Relaxed structures from a DFT study of an O vacancy in a stack of amorphous Al2O3 between Ru(0001) electrodes

They can include metastable forms and reference structures, such as a clean host or a free molecule. Learned potentials proposed many of the starting structures, and made any amorphous part.

A periodic cell (Al56O83Ru75), relaxed in r2SCAN:
214
Lattice="9.7515 0 0 0.3751 9.7442 0 0.039 -0.5959 27.3026" pbc="T T T"
Ru 6.007 1.02 0.032
Ru 8.583 1.647 0.033
Ru 1.464 2.319 0.038
Ru 4.026 2.933 0.016
Ru 9.382 4.248 0.048
Ru 2.171 4.957 0.011
Ru 4.767 5.485 0.039
Ru 7.533 6.23 0.035
Ru 0.351 6.819 0.042
Ru 2.961 7.507 0.004
Ru 8.2 8.816 0.037
Ru 5.582 8.167 0.074
Ru 2.59 9.025 2.045
Ru 7.473 0.571 2.084
Ru 0.346 1.216 2.081
Ru 2.955 1.881 2.12
Ru 5.575 2.548 2.059
Ru 8.202 3.19 2.092
Ru 1.064 3.814 2.144
Ru 3.69 4.448 2.103
Ru 6.342 5.127 2.059
Ru 8.977 5.777 2.109
Ru 1.838 6.435 2.085
Ru 4.437 7.054 2.09
Ru 7.102 7.72 2.109
Ru 9.718 8.377 2.066
Ru 5.192 9.687 2.091
Ru 3.329 0.368 4.223
Ru 5.966 1.029 4.223
Ru 8.593 1.672 4.218
Ru 4.095 2.963 4.23
Ru 6.708 3.614 4.217
Ru 9.332 4.265 4.242
Ru 2.209 4.913 4.237
Ru 4.846 5.564 4.217
Ru 7.459 6.211 4.244
Ru 0.324 6.873 4.227
Ru 2.961 7.533 4.207
Ru 5.583 8.169 4.216
Ru 8.224 8.818 4.229
Ru 1.088 9.461 4.243
Ru 1.469 2.302 4.255
Ru 4.823 -0.066 6.332
Ru 1.818 6.449 6.337
Ru 7.459 0.603 6.365
Ru 0.325 1.233 6.395
Ru 2.959 1.877 6.411
Ru 5.608 2.529 6.35
Ru 8.223 3.184 6.391
Ru 1.066 3.831 6.396
Ru 3.709 4.49 6.363
Ru 6.334 5.123 6.351
Ru 8.967 5.779 6.384
Ru 4.46 7.072 6.371
Ru 7.075 7.718 6.393
Ru 9.713 8.374 6.39
Ru 2.58 9.04 6.39
Ru 5.907 0.979 8.411
Ru 8.589 1.613 8.446
Ru 4.095 3 8.4
Ru 6.68 3.617 8.4
Ru 2.237 4.948 8.408
Ru 4.835 5.597 8.414
Ru 7.476 6.23 8.444
Ru 2.919 7.474 8.412
Ru 5.556 8.172 8.443
Ru 8.233 8.798 8.417
Ru 1.116 9.453 8.429
Ru 3.34 0.351 8.455
Ru 1.495 2.302 8.474
Ru 9.355 4.312 8.482
Ru 0.333 6.871 8.455
O 4.803 -0.075 9.938
O 6.282 3.462 10.291
O 8.676 1.211 10.492
Al 2.752 4.046 10.645
Al 7.876 7.298 10.812
O 1.619 2.551 11.012
O 9.009 4.277 11.042
Al 9.589 2.566 11.097
Al 7.176 4.553 11.278
O 7.332 8.883 11.338
O 6.643 6.223 11.649
Al 5.277 -0.019 11.676
O 4.058 3.715 11.855
O 1.933 5.115 11.889
Al 7.914 0.564 11.98
O 9.156 6.876 12.127
Al 9.977 5.315 12.161
O 6.34 1.287 12.335
O 3.912 1.041 12.369
Al 2.367 1.829 12.447
Al 5.426 2.787 12.681
O 9.208 2.058 12.769
O 6.977 3.75 12.821
O 5.009 8.499 12.837
Al 5.766 6.893 13.068
O 1.635 0.416 13.22
Al 3.141 4.656 13.201
O 9.034 9.34 13.309
O 4.323 6 13.457
Al 3.315 -0.251 13.677
O 2.448 2.998 13.738
O 9.556 4.614 13.741
Al 8.815 7.662 13.737
Al 9.773 0.761 14.062
Al 8.246 3.34 14.052
O 7.133 7.265 14.267
O 4.964 3.204 14.363
O 2.352 5.333 14.688
O 0.319 7.131 14.893
O 8.459 1.763 15.002
O 3.244 8.242 14.985
O 3.782 0.781 15.137
Al 0.66 5.347 15.133
Al 3.428 2.554 15.181
Al 3.648 6.447 15.205
O 7.445 4.207 15.416
O 0.579 0.022 15.616
Al 5.656 4.2 15.782
O 5.3 6.016 15.776
Al 6.689 7.32 16.066
Al 1.334 8.041 16.099
Al 7.561 0.9 16.263
O 1.96 2.372 16.352
O 7.913 8.834 16.43
Al 3.935 9.302 16.377
O 4.018 3.702 16.516
O 9.8 4.849 16.621
O 2.631 6.792 16.77
O 6.124 1.529 16.915
O 5.349 8.399 16.898
Al 0.904 1.157 17.009
Al 8.153 4.635 17.076
O 6.378 4.009 17.53
O 7.284 6.334 17.5
O 2.192 -0.148 17.551
O 8.866 1.045 17.591
Al 2.84 3.126 17.69
O 0.499 8.026 17.703
Al 8.763 8.893 18.094
Al 5.773 2.463 18.345
Al 3.046 6.18 18.348
Al 5.788 7.917 18.539
O 3.944 1.978 18.567
O 2.456 4.55 18.742
O 4.802 6.392 18.709
O 1.096 2.259 18.824
O 8.667 3.773 18.809
Al 6.075 5.186 18.805
Al 1.619 8.814 18.921
O 7.315 8.659 19.132
Al 8.935 1.785 19.331
O 2.506 7.389 19.518
O 9.528 -0.143 19.607
O 6.969 1.592 19.611
O 5.449 3.75 19.726
O 4.941 8.977 19.727
Al 1.457 3.648 19.917
Al 3.398 1.406 20.126
O 7.107 5.819 20.142
Al 6.122 0.12 20.275
Al 8.519 4.709 20.273
O 2.214 0.069 20.371
Al 3.619 8.136 20.692
O 2.625 2.821 20.991
O 0.464 4.705 21.011
O 4.862 1.328 21.166
O 9.446 1.763 21.194
Al 6.072 3.095 21.223
O 7.783 3.619 21.337
Al 0.746 0.341 21.491
O 4.851 7.089 21.596
Al 6.269 6.032 21.749
O 6.587 -0.334 21.94
O 2.68 8.063 22.219
O 10.006 8.714 22.233
O 5.632 4.51 22.422
Al 8.399 2.401 22.519
O 7.773 6.693 22.453
Al 8.292 8.431 22.468
O 6.584 2.19 22.748
Al 2.773 2.624 22.749
Al 0.625 4.7 22.845
O 1.786 1.157 22.913
Al 5.404 0.829 23.019
Al 4.101 7.508 23.194
O 2.181 4.123 23.462
Al 1.428 7.72 23.474
O 4.282 2.277 23.566
O 9.142 3.714 23.561
O 0.376 6.263 23.594
O 3.934 -0.414 23.778
Al 5.626 3.45 23.932
O 8.695 1.348 24.007
Al 8.462 6.543 24.124
O 5.614 7.274 24.107
O 2.911 6.644 24.192
O 8.449 8.295 24.265
Al 2.346 0.312 24.379
O 6.165 0.306 24.625
O 1.531 8.875 24.811
O 4.724 4.711 24.935
Al 2.917 5.039 24.93
Al 7.926 0.14 25.05
Al 8.618 2.847 25.104
O 6.832 3.076 25.183
O 7.513 5.61 25.166
Al 5.446 8.771 25.182
Al 5.829 6.081 25.359
O 2.814 1.244 25.803
Ru 1.122 8.825 27.222
Ru 3.373 -0.236 27.284
Ru 6.748 3.015 27.283

A periodic cell (Al56O84Ru75), relaxed in r2SCAN:
215
Lattice="9.7515 0 0 0.3751 9.7442 0 0.039 -0.5959 27.3026" pbc="T T T"
Ru 3.366 0.353 0.003
Ru 6.025 0.991 0.006
Ru 1.478 2.309 0.029
Ru 4.051 2.902 -0.001
Ru 9.409 4.213 0.03
Ru 2.19 4.926 0.014
Ru 4.795 5.457 0.01
Ru 0.379 6.782 0.015
Ru 7.489 0.546 2.047
Ru 5.6 2.517 2.038
Ru 6.362 5.106 2.021
Ru 4.464 7.037 2.046
Ru 7.118 7.698 2.036
Ru 9.729 8.358 2.019
Ru 2.605 9.001 2.027
Ru 0.355 1.193 2.056
Ru 2.975 1.859 2.1
Ru 8.224 3.155 2.063
Ru 1.081 3.794 2.134
Ru 3.713 4.432 2.08
Ru 8.989 5.754 2.071
Ru 1.854 6.413 2.052
Ru 5.224 9.662 2.063
Ru 3.342 0.344 4.199
Ru 5.983 1.005 4.193
Ru 8.603 1.645 4.189
Ru 1.478 2.282 4.235
Ru 4.106 2.945 4.202
Ru 6.723 3.596 4.185
Ru 9.34 4.251 4.214
Ru 2.224 4.895 4.216
Ru 4.858 5.55 4.189
Ru 7.473 6.2 4.202
Ru 0.334 6.855 4.196
Ru 2.979 7.507 4.177
Ru 5.602 8.143 4.175
Ru 8.236 8.793 4.185
Ru 1.099 9.437 4.209
Ru 4.835 -0.084 6.295
Ru 7.465 0.586 6.335
Ru 5.616 2.508 6.324
Ru 3.714 4.475 6.339
Ru 6.342 5.102 6.307
Ru 1.825 6.427 6.317
Ru 0.331 1.212 6.371
Ru 2.964 1.859 6.387
Ru 8.233 3.163 6.364
Ru 1.073 3.817 6.376
Ru 8.972 5.758 6.367
Ru 4.468 7.057 6.354
Ru 7.083 7.7 6.363
Ru 9.72 8.358 6.367
Ru 2.584 9.016 6.361
Ru 3.331 0.337 8.426
Ru 5.911 0.96 8.383
Ru 8.584 1.593 8.423
Ru 1.501 2.283 8.449
Ru 4.096 2.985 8.373
Ru 6.684 3.609 8.364
Ru 2.246 4.926 8.391
Ru 4.848 5.576 8.389
Ru 7.458 6.236 8.389
Ru 0.328 6.848 8.437
Ru 2.929 7.457 8.386
Ru 5.564 8.163 8.417
Ru 8.219 8.777 8.386
Ru 1.127 9.44 8.402
Ru 9.348 4.289 8.465
O 4.767 -0.059 9.906
O 6.265 3.584 10.237
O 8.666 1.21 10.468
Al 2.742 4.007 10.658
Al 7.887 7.326 10.828
O 1.608 2.514 11.003
O 8.975 4.232 11.009
Al 9.577 2.548 11.121
O 7.288 8.912 11.272
Al 7.172 4.53 11.352
O 6.654 6.22 11.628
Al 5.244 -0.011 11.652
O 9.329 6.896 11.673
O 4.034 3.685 11.883
O 1.905 5.063 11.871
Al 7.883 0.556 11.967
Al 9.945 5.369 12.099
O 6.308 1.299 12.301
O 3.897 1.056 12.406
Al 2.345 1.842 12.477
O 9.169 2.042 12.763
Al 5.363 2.75 12.77
O 4.95 8.483 12.769
O 6.917 3.729 12.877
Al 5.709 6.875 13.015
O 1.604 0.429 13.232
Al 3.079 4.656 13.215
O 8.96 9.355 13.324
O 4.293 5.972 13.483
Al 3.282 -0.264 13.677
O 9.443 4.686 13.697
O 2.395 3.009 13.773
Al 9.731 0.792 14.045
Al 8.186 3.381 14.141
O 6.981 7.199 14.265
O 4.898 3.195 14.436
Al 8.509 8.13 14.479
O 2.238 5.396 14.648
O 9.916 7.181 15.043
O 3.231 8.229 14.964
O 8.502 1.81 15.06
Al 0.538 5.41 15.103
O 3.707 0.778 15.154
Al 3.353 2.549 15.239
Al 3.558 6.449 15.211
O 7.339 4.183 15.53
O 0.465 -0.024 15.598
Al 5.556 4.165 15.903
O 5.188 5.993 15.869
O 7.792 8.892 15.939
Al 6.487 7.309 16.02
Al 1.211 8.052 16.234
Al 7.645 0.903 16.396
O 1.901 2.313 16.383
Al 3.796 9.295 16.371
O 3.91 3.673 16.59
O 9.742 4.803 16.584
O 2.505 6.811 16.783
O 6.189 1.646 16.913
O 5.243 8.416 16.859
Al 0.813 1.109 16.963
Al 8.104 4.648 17.14
O 7.522 6.495 17.35
O 2.008 -0.236 17.553
O 8.95 1.223 17.698
O 6.252 4.152 17.706
Al 2.7 3.069 17.786
O 10.051 8.063 17.786
Al 5.732 2.451 18.389
Al 2.914 6.204 18.367
Al 8.503 7.571 18.437
Al 5.52 7.966 18.522
O 3.916 1.916 18.576
O 4.682 6.397 18.66
O 2.522 4.565 18.836
O 1.137 2.432 18.908
O 8.599 4.001 18.866
O 7.129 8.588 18.947
Al 5.707 5.069 19.104
Al 1.4 8.779 19.056
Al 8.874 2.162 19.28
O 6.979 1.646 19.535
O 2.417 7.398 19.551
O 4.761 9.031 19.64
O 5.283 3.587 19.924
O 8.959 6.834 19.999
Al 6.165 0.128 20.145
Al 1.607 3.674 20.097
Al 3.448 1.295 20.161
O 9.861 9.175 20.202
Al 8.606 5.117 20.318
O 6.723 5.734 20.345
O 2.129 0.088 20.411
Al 3.487 8.211 20.731
O 9.489 1.784 21.117
O 2.762 2.744 21.069
O 0.646 4.72 21.141
O 4.852 1 21.211
Al 6.302 3.54 21.324
O 8.013 3.833 21.346
Al 8.728 8.184 21.36
O 6.92 -0.415 21.624
Al 0.677 0.286 21.606
O 4.73 7.209 21.614
Al 6.216 6.309 22.01
O 2.557 8.082 22.303
Al 8.532 2.48 22.443
O 7.876 6.834 22.433
O 6.703 2.299 22.592
O 5.739 4.661 22.614
O 9.904 8.743 22.633
Al 5.717 0.821 22.751
Al 2.867 2.543 22.809
Al 0.719 4.711 22.923
O 1.8 1.131 23.003
Al 4.002 7.526 23.237
O 4.424 2.194 23.534
O 2.274 4.066 23.531
O 9.243 3.698 23.601
Al 1.356 7.744 23.616
O 0.397 6.244 23.714
O 8.767 1.372 23.932
O 5.664 7.143 23.927
Al 5.656 3.415 23.966
O 4.223 9.172 23.992
Al 8.464 6.661 24.09
O 6.329 0.116 24.277
O 2.913 6.628 24.303
Al 2.354 0.285 24.457
Al 8.043 0.078 24.84
O 4.746 4.65 25.015
Al 2.945 4.996 24.961
Al 5.604 8.715 25.049
O 1.528 8.878 24.994
Al 8.662 2.814 25.065
O 7.548 5.574 25.093
O 8.538 8.095 25.076
O 6.871 2.99 25.168
Al 5.87 6.043 25.288
O 2.854 1.276 25.822
Ru 8.292 8.181 27.232
Ru 1.171 8.824 27.209
Ru 8.642 1.036 27.291
Ru 6.773 2.972 27.258
Ru 7.588 5.587 27.278
Ru 3.031 6.887 27.277
Ru 5.621 7.56 27.298

A periodic cell (Al56O83Ru75), relaxed in HSE06:
214
Lattice="9.7515 0 0 0.3751 9.7442 0 0.039 -0.5959 27.3026" pbc="T T T"
Ru 3.456 0.329 0.027
Ru 6.144 0.986 0.043
Ru 8.701 1.631 0.041
Ru 4.161 2.88 0.043
Ru 9.513 4.188 0.034
Ru 2.294 4.922 0.038
Ru 4.893 5.426 0.02
Ru 0.483 6.754 0.05
Ru 3.096 7.469 0.028
Ru 5.683 8.112 0.017
Ru 1.603 2.274 0.075
Ru 5.702 2.498 2.048
Ru 6.468 5.086 2.015
Ru 7.229 7.675 2.038
Ru 9.828 8.33 2.031
Ru 2.717 8.981 2.041
Ru 7.601 0.52 2.056
Ru 0.466 1.168 2.071
Ru 3.09 1.84 2.13
Ru 8.331 3.141 2.075
Ru 1.185 3.771 2.139
Ru 3.828 4.404 2.082
Ru 9.095 5.723 2.066
Ru 1.96 6.391 2.054
Ru 4.57 7.005 2.062
Ru 5.325 9.634 2.066
Ru 3.449 0.325 4.189
Ru 6.096 0.981 4.182
Ru 8.713 1.619 4.17
Ru 1.592 2.246 4.222
Ru 4.217 2.923 4.197
Ru 6.832 3.567 4.167
Ru 9.442 4.229 4.191
Ru 2.343 4.868 4.202
Ru 4.967 5.526 4.18
Ru 7.587 6.182 4.184
Ru 0.444 6.82 4.175
Ru 3.101 7.477 4.163
Ru 5.714 8.113 4.163
Ru 8.342 8.763 4.171
Ru 1.213 9.411 4.203
Ru 4.943 -0.114 6.258
Ru 7.576 0.558 6.309
Ru 0.433 1.184 6.332
Ru 5.733 2.466 6.291
Ru 8.36 3.125 6.316
Ru 1.193 3.785 6.339
Ru 3.838 4.455 6.308
Ru 6.468 5.085 6.275
Ru 9.08 5.728 6.298
Ru 1.944 6.395 6.278
Ru 4.583 7.023 6.339
Ru 7.189 7.668 6.33
Ru 9.837 8.329 6.312
Ru 2.699 8.986 6.319
Ru 3.066 1.838 6.371
Ru 3.46 0.285 8.345
Ru 5.996 0.905 8.327
Ru 4.26 2.981 8.323
Ru 6.78 3.594 8.282
Ru 2.315 4.874 8.332
Ru 0.468 6.813 8.345
Ru 3.012 7.453 8.318
Ru 8.353 8.743 8.311
Ru 1.234 9.386 8.327
Ru 8.692 1.574 8.396
Ru 1.541 2.269 8.388
Ru 9.506 4.263 8.364
Ru 5.04 5.452 8.368
Ru 7.598 6.235 8.354
Ru 5.678 8.178 8.359
O 4.79 -0.077 9.881
O 5.838 4.025 10
O 8.541 1.227 10.478
Al 2.529 4.09 10.643
Al 7.672 7.323 10.77
O 1.422 2.601 11.062
Al 9.392 2.593 11.121
O 8.743 4.278 11.063
Al 6.897 4.589 11.271
O 7.156 8.878 11.403
Al 5.115 0.004 11.644
O 6.451 6.273 11.657
O 3.814 3.707 11.905
O 1.711 5.145 11.914
Al 7.739 0.587 11.951
Al 9.737 5.326 12.139
O 8.96 6.901 12.099
O 6.159 1.338 12.254
O 3.77 1.132 12.437
Al 2.217 1.945 12.497
O 8.948 2.095 12.802
Al 5.156 2.738 12.782
O 6.707 3.74 12.796
O 4.771 8.549 12.802
Al 5.567 6.961 13.04
O 1.453 0.52 13.231
Al 2.932 4.707 13.221
O 8.864 9.386 13.297
O 4.16 6.028 13.488
Al 3.107 -0.189 13.674
O 9.319 4.633 13.728
Al 8.616 7.707 13.681
O 2.257 3.06 13.842
Al 9.564 0.813 14.072
Al 8.016 3.346 14.078
O 6.925 7.356 14.247
O 4.775 3.211 14.47
O 2.168 5.405 14.702
O 9.855 7.152 14.853
O 2.995 8.266 14.946
O 8.349 1.798 15.13
Al 0.46 5.373 15.075
O 3.533 0.809 15.176
Al 3.491 6.488 15.205
Al 3.228 2.589 15.287
O 7.241 4.222 15.475
O 0.372 0.003 15.598
O 5.145 6.071 15.833
Al 5.472 4.226 15.897
Al 6.492 7.431 16.021
Al 1.134 8.027 16.061
Al 3.608 9.302 16.359
Al 7.543 0.968 16.536
O 1.776 2.34 16.502
O 7.714 8.917 16.501
O 3.838 3.682 16.648
O 9.654 4.887 16.575
O 2.507 6.849 16.782
O 5.096 8.486 16.802
Al 0.729 1.045 16.982
O 6.113 1.741 17.049
Al 8.014 4.744 17.084
O 7.414 6.572 17.417
O 1.922 -0.21 17.61
O 10.021 7.996 17.63
O 6.204 4.254 17.669
Al 2.607 3.123 17.847
O 8.919 1.215 17.888
Al 8.297 8.102 18.068
Al 2.956 6.228 18.337
Al 5.536 2.597 18.445
Al 5.349 8.138 18.478
O 3.766 2.015 18.713
O 4.7 6.511 18.715
O 8.557 4.058 18.769
O 2.511 4.633 18.865
O 1.042 2.601 19.105
Al 5.899 5.277 19.066
Al 1.184 8.589 19.061
O 6.887 8.683 19.064
Al 9 2.304 19.399
O 2.329 7.321 19.568
O 4.513 9.139 19.642
O 6.518 1.74 19.776
O 5.266 3.873 19.898
O 9.313 8.32 19.908
Al 3.241 1.21 20.197
Al 1.677 3.826 20.186
Al 5.896 0.141 20.301
Al 8.569 4.885 20.327
O 7.073 5.871 20.287
O 1.814 0.015 20.372
Al 3.419 8.131 20.716
O 8.068 3.386 21.042
Al 6.277 3.161 21.137
O 0.521 4.825 21.127
O 9.389 1.382 21.165
O 2.665 2.746 21.157
O 4.562 0.913 21.402
O 4.751 7.134 21.54
Al 8.57 8.362 21.547
O 6.729 -0.401 21.749
Al 0.857 0.287 21.9
Al 6.283 6.255 22.019
O 2.64 8.2 22.321
O 7.962 6.857 22.403
Al 8.472 2.241 22.466
O 5.976 4.54 22.453
O 6.652 2.155 22.601
O 9.991 8.707 22.55
Al 2.896 2.581 22.892
Al 5.491 0.793 22.975
Al 0.67 4.698 22.973
O 1.889 1.135 23.131
Al 4.115 7.54 23.197
O 9.174 3.618 23.454
O 2.242 4.094 23.543
O 4.439 2.273 23.625
Al 1.457 7.686 23.647
O 0.413 6.243 23.73
O 5.746 7.085 23.844
Al 5.768 3.456 23.927
O 4.376 9.213 23.933
O 8.802 1.305 23.985
Al 8.499 6.721 24.125
O 2.971 6.609 24.166
O 6.316 0.172 24.459
Al 2.478 0.234 24.568
O 4.825 4.692 24.934
Al 8.02 0.144 25.041
Al 3.02 5.028 24.985
O 1.635 8.826 24.982
Al 8.713 2.828 25.075
O 7.619 5.588 25.081
O 8.602 8.156 25.065
O 6.936 2.999 25.154
Al 5.63 8.705 25.183
Al 5.944 6.061 25.304
O 2.993 1.246 25.884
Ru 6.868 2.953 27.275
Ru 7.693 5.578 27.293
Ru 8.394 8.155 27.26
Ru 1.279 8.799 27.269

A periodic cell (Al56O83Ru75), relaxed in HSE06:
214
Lattice="9.7515 0 0 0.3751 9.7442 0 0.039 -0.5959 27.3026" pbc="T T T"
Ru 6.698 3.594 0.01
Ru 4.768 5.483 0.045
Ru 7.506 6.223 0.048
Ru 8.233 8.852 0.005
Ru 3.345 0.388 0.079
Ru 5.961 0.986 0.114
Ru 8.572 1.673 0.065
Ru 1.463 2.312 0.098
Ru 4.005 2.907 0.077
Ru 9.351 4.226 0.067
Ru 2.149 4.973 0.106
Ru 0.339 6.779 0.082
Ru 2.964 7.513 0.053
Ru 5.497 8.206 0.083
Ru 7.458 0.568 2.101
Ru 0.312 1.212 2.089
Ru 5.561 2.548 2.11
Ru 8.191 3.169 2.071
Ru 3.692 4.461 2.122
Ru 6.325 5.132 2.056
Ru 8.948 5.771 2.105
Ru 1.82 6.44 2.097
Ru 4.434 7.052 2.089
Ru 7.077 7.726 2.07
Ru 9.7 8.365 2.079
Ru 2.558 9.033 2.075
Ru 5.194 9.665 2.092
Ru 2.948 1.887 2.151
Ru 1.037 3.812 2.156
Ru 3.301 0.361 4.21
Ru 5.959 1.029 4.215
Ru 8.58 1.661 4.208
Ru 4.077 2.959 4.225
Ru 6.698 3.614 4.196
Ru 9.305 4.266 4.226
Ru 2.195 4.905 4.222
Ru 4.833 5.571 4.211
Ru 7.444 6.217 4.224
Ru 0.299 6.861 4.213
Ru 2.96 7.528 4.196
Ru 5.574 8.148 4.209
Ru 8.206 8.809 4.205
Ru 1.072 9.459 4.227
Ru 1.458 2.299 4.251
Ru 4.807 -0.067 6.285
Ru 7.436 0.594 6.333
Ru 5.599 2.523 6.322
Ru 3.691 4.484 6.334
Ru 6.325 5.115 6.31
Ru 8.952 5.771 6.336
Ru 1.804 6.434 6.303
Ru 4.441 7.065 6.35
Ru 9.703 8.364 6.347
Ru 0.305 1.232 6.362
Ru 2.941 1.87 6.386
Ru 8.207 3.174 6.354
Ru 1.052 3.825 6.363
Ru 7.058 7.708 6.363
Ru 2.558 9.033 6.357
Ru 4.099 2.994 8.348
Ru 6.655 3.627 8.342
Ru 2.913 7.464 8.345
Ru 8.224 8.789 8.342
Ru 3.343 0.329 8.377
Ru 5.865 0.954 8.35
Ru 8.581 1.595 8.401
Ru 1.445 2.302 8.415
Ru 9.339 4.312 8.413
Ru 2.221 4.927 8.361
Ru 4.823 5.581 8.35
Ru 7.468 6.224 8.378
Ru 0.304 6.852 8.377
Ru 5.528 8.197 8.378
Ru 1.078 9.445 8.362
O 4.753 -0.07 9.894
O 6.123 3.509 10.199
O 8.618 1.134 10.448
Al 2.623 4.042 10.628
Al 7.747 7.238 10.755
O 1.525 2.531 11.022
O 8.876 4.21 11.043
Al 9.492 2.509 11.062
Al 7.043 4.471 11.284
O 7.228 8.815 11.349
Al 5.199 -0.043 11.632
O 6.515 6.157 11.6
Al 7.831 0.512 11.934
O 3.907 3.65 11.885
O 1.806 5.077 11.916
Al 9.838 5.253 12.143
O 9.025 6.813 12.104
O 6.266 1.252 12.292
O 3.881 1.079 12.433
Al 2.322 1.873 12.459
O 9.071 2.003 12.741
Al 5.279 2.692 12.738
O 6.838 3.687 12.846
O 4.856 8.479 12.763
Al 5.625 6.875 12.961
O 1.574 0.433 13.193
Al 3.025 4.619 13.214
O 8.969 9.295 13.264
O 4.219 5.973 13.455
Al 3.227 -0.25 13.664
O 9.421 4.56 13.736
Al 8.696 7.628 13.686
O 2.343 2.975 13.815
Al 9.687 0.729 14.003
Al 8.13 3.279 14.082
O 6.982 7.252 14.17
O 4.851 3.176 14.426
O 2.259 5.312 14.71
O 9.942 7.07 14.875
O 3.148 8.202 14.954
O 8.507 1.735 15.061
Al 0.552 5.284 15.097
O 3.665 0.74 15.172
Al 3.569 6.411 15.178
Al 3.336 2.524 15.259
O 7.341 4.105 15.514
O 0.506 -0.08 15.55
O 5.212 5.966 15.787
Al 5.567 4.135 15.873
Al 6.507 7.298 15.911
Al 1.257 7.96 16.043
O 7.861 8.859 16.278
Al 7.684 0.909 16.432
O 1.901 2.314 16.45
Al 3.801 9.232 16.369
O 3.969 3.59 16.643
O 9.746 4.784 16.595
O 2.574 6.802 16.773
Al 0.856 1.019 16.883
O 6.215 1.626 16.914
O 5.259 8.378 16.854
Al 8.106 4.651 17.123
O 7.516 6.484 17.216
O 2.071 -0.216 17.578
O 9.054 1.253 17.743
O 6.293 4.133 17.716
O 0.4 7.98 17.675
Al 8.408 7.965 17.717
Al 2.707 3.072 17.844
Al 5.656 2.443 18.318
Al 3.053 6.219 18.345
Al 5.646 7.927 18.524
O 3.91 1.913 18.647
O 4.8 6.367 18.61
O 8.642 4.04 18.864
O 2.613 4.618 18.857
Al 1.513 8.646 18.939
O 7.266 8.564 18.94
O 1.24 2.57 19.029
Al 5.808 5.061 19.133
Al 9.185 2.317 19.248
O 6.801 1.638 19.619
O 2.617 7.416 19.553
O 4.978 8.904 19.787
O 5.25 3.654 19.955
Al 1.738 3.829 20.188
O 10.119 9.029 20.178
Al 6.252 -0.013 20.263
Al 3.496 1.412 20.28
Al 8.627 5.21 20.344
O 6.797 5.892 20.287
O 2.317 0.135 20.559
Al 6.381 2.82 20.945
Al 3.601 8.223 20.86
O 9.444 1.759 21.052
Al 8.984 7.9 21.125
O 2.835 2.857 21.167
O 7.868 3.794 21.235
O 4.948 1.046 21.271
O 0.646 4.656 21.265
O 7.733 9.233 21.539
Al 0.746 0.307 21.567
O 4.899 7.315 21.886
Al 6.323 6.259 21.961
Al 8.498 2.573 22.407
O 2.603 8.016 22.355
O 6.546 2.381 22.639
O 7.869 6.836 22.555
O 9.929 8.752 22.638
Al 2.686 2.702 22.906
O 1.667 1.27 23.045
Al 0.632 4.761 23.046
Al 5.061 0.919 23.053
O 5.905 5.045 23.18
Al 7.983 -0.242 23.333
Al 4.128 7.738 23.477
O 4.252 2.408 23.601
O 9.155 3.702 23.645
O 3.793 -0.22 23.726
O 8.669 1.333 23.728
O 2.187 4.199 23.655
Al 1.471 7.736 23.7
O 0.413 6.31 23.829
O 6.31 0.112 23.889
Al 5.689 3.419 23.933
Al 8.492 6.702 24.189
O 2.982 6.729 24.425
Al 2.293 0.397 24.487
O 5.58 7.434 24.553
O 8.311 8.323 24.822
Al 5.923 5.768 24.918
Al 8.56 2.603 25.045
O 1.556 8.918 25.013
Al 2.907 5.092 25.102
O 6.825 3.002 25.2
O 4.653 4.57 25.194
O 7.623 5.674 25.255
Al 6.563 8.786 25.256
O 2.832 1.31 25.882
Ru 1.123 8.846 27.281
